Relaxed structures: Mg3Y2As4

Biaxial strain was applied to Mg3Y2As4 in the (001) plane. Positive strain is tensile. Indices refer to the conventional cell of the ordered crystal (P-43m). The atoms and the rest of the lattice relaxed, so that the only stress is the imposed one.

Mg3Y2As4 (P-43m), relaxed in RPBE (Quantum ESPRESSO):
{"group": "P-43m", "cell": {"a": 6.475}, "sites": [["As", "4e", 0.2448, 0.2448, 0.2448], ["Mg", "3d", 0, 0, 0.5], ["Y", "1a", 0, 0, 0], ["Y", "1b", 0.5, 0.5, 0.5]]}

Mg3Y2As4 (P-43m), relaxed in LDA (SIESTA):
{"group": "P-43m", "cell": {"a": 6.307}, "sites": [["As", "4e", 0.2458, 0.2458, 0.2458], ["Mg", "3d", 0, 0, 0.5], ["Y", "1a", 0, 0, 0], ["Y", "1b", 0.5, 0.5, 0.5]]}

Mg3Y2As4 (P-43m), -0.75% biaxial strain in the (001) plane, relaxed in PBE (VASP):
{"group": "P-42m", "cell": {"a": 6.368, "c": 6.459}, "sites": [["As", "4n", 0.2453, 0.2453, 0.245], ["Mg", "1c", 0, 0, 0.5], ["Mg", "2e", 0, 0.5, 0], ["Y", "1a", 0, 0, 0], ["Y", "1b", 0.5, 0.5, 0.5]]}

Mg3Y2As4 (P-43m), -0.75% biaxial strain in the (001) plane, relaxed in LDA (SIESTA):
{"group": "P-42m", "cell": {"a": 6.26, "c": 6.35}, "sites": [["As", "4n", 0.246, 0.246, 0.2457], ["Mg", "1c", 0, 0, 0.5], ["Mg", "2e", 0, 0.5, 0], ["Y", "1a", 0, 0, 0], ["Y", "1b", 0.5, 0.5, 0.5]]}

Mg3Y2As4 (P-43m), +0.75% biaxial strain in the (001) plane, relaxed in PBE (VASP):
{"group": "P-42m", "cell": {"a": 6.465, "c": 6.375}, "sites": [["As", "4n", 0.2448, 0.2448, 0.2451], ["Mg", "1c", 0, 0, 0.5], ["Mg", "2e", 0, 0.5, 0], ["Y", "1a", 0, 0, 0], ["Y", "1b", 0.5, 0.5, 0.5]]}

Mg3Y2As4 (P-43m), +0.75% biaxial strain in the (001) plane, relaxed in LDA (SIESTA):
{"group": "P-42m", "cell": {"a": 6.354, "c": 6.263}, "sites": [["As", "4n", 0.2455, 0.2455, 0.2458], ["Mg", "1c", 0, 0, 0.5], ["Mg", "2e", 0, 0.5, 0], ["Y", "1a", 0, 0, 0], ["Y", "1b", 0.5, 0.5, 0.5]]}

Mg3Y2As4 (P-43m), +1.5% biaxial strain in the (001) plane, relaxed in PBE (VASP):
{"group": "P-42m", "cell": {"a": 6.513, "c": 6.334}, "sites": [["As", "4n", 0.2446, 0.2446, 0.2451], ["Mg", "1c", 0, 0, 0.5], ["Mg", "2e", 0, 0.5, 0], ["Y", "1a", 0, 0, 0], ["Y", "1b", 0.5, 0.5, 0.5]]}

Mg3Y2As4 (P-43m), +1.5% biaxial strain in the (001) plane, relaxed in RPBE (Quantum ESPRESSO):
{"group": "P-42m", "cell": {"a": 6.572, "c": 6.396}, "sites": [["As", "4n", 0.2443, 0.2443, 0.2448], ["Mg", "1c", 0, 0, 0.5], ["Mg", "2e", 0, 0.5, 0], ["Y", "1a", 0, 0, 0], ["Y", "1b", 0.5, 0.5, 0.5]]}

Mg3Y2As4 (P-43m), +1.5% biaxial strain in the (001) plane, relaxed in LDA (SIESTA):
{"group": "P-42m", "cell": {"a": 6.402, "c": 6.22}, "sites": [["As", "4n", 0.2453, 0.2453, 0.2458], ["Mg", "1c", 0, 0, 0.5], ["Mg", "2e", 0, 0.5, 0], ["Y", "1a", 0, 0, 0], ["Y", "1b", 0.5, 0.5, 0.5]]}

Mg3Y2As4 (P-43m), +1.5% biaxial strain in the (001) plane, other dimensions held, relaxed in PBE (VASP):
{"group": "P-42m", "cell": {"a": 6.513, "c": 6.417}, "sites": [["As", "4n", 0.2444, 0.2444, 0.2447], ["Mg", "1c", 0, 0, 0.5], ["Mg", "2e", 0, 0.5, 0], ["Y", "1a", 0, 0, 0], ["Y", "1b", 0.5, 0.5, 0.5]]}

Mg3Y2As4 (P-43m), +1.5% biaxial strain in the (001) plane, other dimensions held, relaxed in LDA (SIESTA):
{"group": "P-42m", "cell": {"a": 6.402, "c": 6.307}, "sites": [["As", "4n", 0.2451, 0.2451, 0.2454], ["Mg", "1c", 0, 0, 0.5], ["Mg", "2e", 0, 0.5, 0], ["Y", "1a", 0, 0, 0], ["Y", "1b", 0.5, 0.5, 0.5]]}
